Relaxed surfaces of RhGe3V12 (Fm-3)

Miller indices refer to the conventional cell with roughly a = 9.5 Å. A slab's termination, or an adsorbate's site, needn't be the most stable one. Unless it was free, the lattice is the bulk crystal's, which may come from another functional.

A (110) slab (9 Ge, 3 Rh and 36 V atoms), relaxed in RPBE with the first 24 atoms held:
48
Lattice="6.7834 0 0 0 9.5932 0 0 0 23.9106" pbc="T T F"
V 4.026 2.349 6.176
V 6.1 4.797 6.154
V 4.026 7.244 6.176
V 6.182 0 6.306
V 1.774 1.19 6.993
V 1.671 3.576 7.043
V 1.671 6.017 7.043
V 1.774 8.403 6.993
V 5.87 2.473 7.529
V 5.87 7.12 7.529
V 4.219 0 7.597
V 4.283 4.797 7.609
Rh 6.751 0 8.634
Ge 6.751 4.797 8.625
Ge 3.411 2.406 8.653
Ge 3.411 7.188 8.653
V 0.849 2.429 9.447
V 2.523 4.797 9.422
V 0.849 7.164 9.447
V 2.567 0 9.465
V 5.066 1.201 10.315
V 5.109 3.595 10.271
V 5.109 5.998 10.271
V 5.066 8.392 10.315
V 0.835 4.797 11.132
V 0.876 0 11.177
V 2.55 2.386 11.173
V 2.55 7.207 11.173
Ge 3.408 0 11.991
Ge 0.011 2.405 11.973
Rh 3.37 4.797 12.01
Ge 0.011 7.188 11.973
V 5.877 0 12.842
V 4.321 2.369 12.837
V 5.841 4.797 12.826
V 4.321 7.225 12.837
V 1.736 1.222 13.621
V 1.736 8.372 13.621
V 1.668 3.611 13.73
V 1.668 5.982 13.73
V 5.994 2.393 14.544
V 5.994 7.2 14.544
V 4.109 0 14.556
V 4.151 4.797 14.601
Rh 6.768 0 15.21
Ge 3.437 2.388 15.287
Ge 6.651 4.797 15.275
Ge 3.437 7.205 15.287

A (110) slab (9 Ge, 3 Rh and 36 V atoms), relaxed in RPBE with the first 24 atoms held:
48
Lattice="6.7834 0 0 0 9.5932 0 0 0 23.9106" pbc="T T F"
Ge 3.431 2.392 6.129
Ge 6.655 4.797 6.142
Ge 3.431 7.202 6.129
Rh 6.755 0 6.201
V 4.15 4.797 6.816
V 4.094 0 6.86
V 5.984 2.395 6.866
V 5.984 7.199 6.866
V 1.671 3.615 7.696
V 1.671 5.978 7.696
V 1.73 1.221 7.79
V 1.73 8.372 7.79
V 5.866 0 8.568
V 4.307 2.368 8.583
V 5.845 4.797 8.588
V 4.307 7.225 8.583
Ge 3.392 0 9.422
Ge 0 2.398 9.422
Rh 3.392 4.797 9.422
Ge 0 7.195 9.422
V 0.868 0 10.246
V 2.542 2.367 10.271
V 0.825 4.797 10.29
V 2.542 7.226 10.271
V 5.082 1.205 11.118
V 5.095 3.591 11.123
V 5.095 6.002 11.123
V 5.082 8.388 11.118
V 2.544 0 11.955
V 0.832 2.408 12
V 2.484 4.797 11.988
V 0.832 7.185 12
Rh 6.739 0 12.799
Ge 3.397 2.406 12.759
Ge 6.725 4.797 12.783
Ge 3.397 7.187 12.759
V 4.201 0 13.826
V 4.258 4.797 13.801
V 5.847 2.476 13.892
V 5.847 7.117 13.892
V 1.763 1.193 14.434
V 1.647 3.575 14.37
V 1.647 6.018 14.37
V 1.763 8.4 14.434
V 6.163 0 15.117
V 4.001 2.358 15.241
V 4.001 7.235 15.241
V 6.073 4.797 15.258

A (110) slab with CO added as an adsorbate (1 C, 9 Ge, 1 O, 3 Rh and 36 V atoms), relaxed in RPBE with the first 24 atoms held:
50
Lattice="6.7834 0 0 0 9.5932 0 0 0 23.9106" pbc="T T F"
Ge 3.431 2.392 6.129
Ge 6.655 4.797 6.142
Ge 3.431 7.202 6.129
Rh 6.755 0 6.201
V 4.15 4.797 6.816
V 4.094 0 6.86
V 5.984 2.395 6.866
V 5.984 7.199 6.866
V 1.671 3.615 7.696
V 1.671 5.978 7.696
V 1.73 1.221 7.79
V 1.73 8.372 7.79
V 5.866 0 8.568
V 4.307 2.368 8.583
V 5.845 4.797 8.588
V 4.307 7.225 8.583
Ge 3.392 0 9.422
Ge 0 2.398 9.422
Rh 3.392 4.797 9.422
Ge 0 7.195 9.422
V 0.868 0 10.246
V 2.542 2.367 10.271
V 0.825 4.797 10.29
V 2.542 7.226 10.271
V 5.086 1.203 11.13
V 5.109 3.591 11.125
V 5.107 6.005 11.124
V 5.087 8.393 11.129
V 2.476 4.811 11.932
V 2.55 0.006 11.972
V 0.827 2.406 12.013
V 0.843 7.18 12.014
Ge 3.384 2.408 12.76
Ge 6.768 4.791 12.822
Ge 3.404 7.205 12.782
Rh 6.731 9.589 12.814
V 4.269 4.773 13.542
V 4.176 0.041 13.873
V 5.831 2.471 13.871
V 5.847 7.114 13.875
V 1.737 1.225 14.445
V 1.735 5.974 14.42
V 1.754 3.622 14.485
V 1.745 8.4 14.463
V 6.15 0.035 15.134
V 3.931 2.574 15.277
V 5.774 4.928 15.308
V 3.929 6.966 15.305
C 3.38 4.822 15.47
O 4.219 5.294 16.528

A (110) slab with CO added as an adsorbate (1 C, 9 Ge, 1 O, 3 Rh and 36 V atoms), relaxed in RPBE with the first 24 atoms held:
50
Lattice="6.7834 0 0 0 9.5932 0 0 0 23.9106" pbc="T T F"
Ge 3.431 2.392 6.129
Ge 6.655 4.797 6.142
Ge 3.431 7.202 6.129
Rh 6.755 0 6.201
V 4.15 4.797 6.816
V 4.094 0 6.86
V 5.984 2.395 6.866
V 5.984 7.199 6.866
V 1.671 3.615 7.696
V 1.671 5.978 7.696
V 1.73 1.221 7.79
V 1.73 8.372 7.79
V 5.866 0 8.568
V 4.307 2.368 8.583
V 5.845 4.797 8.588
V 4.307 7.225 8.583
Ge 3.392 0 9.422
Ge 0 2.398 9.422
Rh 3.392 4.797 9.422
Ge 0 7.195 9.422
V 0.868 0 10.246
V 2.542 2.367 10.271
V 0.825 4.797 10.29
V 2.542 7.226 10.271
V 5.088 1.199 11.133
V 5.108 3.589 11.122
V 5.108 6.005 11.122
V 5.088 8.394 11.133
V 2.474 4.797 11.929
V 2.555 0 11.973
V 0.837 2.408 12.012
V 0.837 7.185 12.012
Rh 6.738 0 12.817
Ge 3.397 2.395 12.775
Ge 6.767 4.797 12.817
Ge 3.397 7.198 12.775
V 4.269 4.797 13.526
V 4.178 0 13.888
V 5.84 2.473 13.873
V 5.84 7.12 13.873
V 1.739 3.618 14.444
V 1.739 5.975 14.444
V 1.755 1.204 14.463
V 1.755 8.39 14.463
V 6.166 0 15.134
V 3.942 2.647 15.295
V 5.783 4.797 15.291
V 3.942 6.946 15.295
C 3.308 4.797 15.45
O 4.216 4.797 16.526
